Computed properties of CaPbSO6 (P312)

CaPbSO6 was derived from RaPbTeO6 (P312; itself a constructed crystal) by replacing Te by S, then replacing Ra by Ca. The last HSE06 run on this cell left a force of 0.07 eV/Å, so it isn't at rest in the electronic state that this run found.

Method
Structure relaxed by HSE06 in our DFT code. Relaxed separately: r2SCAN (our DFT code), the hybrid HISS+SOC (our DFT code) and the machine-learned potential PET-MAD-S 1.6.

Computing times, on virtual CPUs of a shared AMD EPYC server
Method | k-points | One run
HSE06 (our DFT code) | 6×6×5 | 45 s on 4 CPUs
r2SCAN (our DFT code) | 6×6×5 | 34 s on 1 CPU
r2SCAN+rVV10 (VASP) | 6×6×5 | not given
TASK (VASP) | 6×6×5 | not given
HISS+SOC (our DFT code) | 3×3×3 | 97 s on 6 CPUs
PET-MAD-S 1.6 | n/a | under 1 s on 1 CPU
One run is the wall time to compute the 9-atom cell from scratch, at fixed geometry with those k-points, plus any analysis of its bands, orbitals and charges, which differs between methods. Semilocal runs correct the energies, forces and stresses of HISS+SOC (our DFT code) for a coarse k-mesh, and a single run's time leaves them out.

The formation energy's elemental references include the S8 molecule. HISS is a doubly range-separated hybrid on PBE, with exact exchange only at middle range.

Properties
Band gap (eV): HSE06 gives 3.33, r2SCAN gives 2.10, HISS+SOC gives 4.44
Formation energy (eV/atom): HSE06 gives −1.275, r2SCAN gives −1.421
Volume per atom (Å³): HSE06 gives 12.34, r2SCAN gives 12.38, HISS+SOC gives 12.08, PET-MAD-S 1.6 gives 12.40
Bulk modulus (GPa): HISS+SOC gives 120, PET-MAD-S 1.6 gives 111
Harmonic-mean electron mass (m_e): r2SCAN gives 0.447, HISS+SOC gives 0.500
Shear modulus (GPa): HISS+SOC gives 55, PET-MAD-S 1.6 gives 53

In HSE06 the gap is indirect.

Stability
At 0 K, HSE06 finds no imaginary vibration at the zone centre.

Structure
The crystal is trigonal (P312). Its primitive cell in extended XYZ format, in Å:
9
Lattice="5.1099 0 0 -2.555 4.4253 0 0 0 4.9095" pbc="T T T"
O 1.891 0.296 3.442
O 3.908 1.489 3.442
O 1.866 2.64 3.442
O 3.244 2.64 1.468
O 3.219 0.296 1.468
O 1.202 1.489 1.468
S 2.555 1.475 2.455
Pb 0 2.95 2.455
Ca 0 0 0

Ca has 6 O at 2.41 Å; Pb has 6 O at 2.13 Å; S has 6 O at 1.67 Å.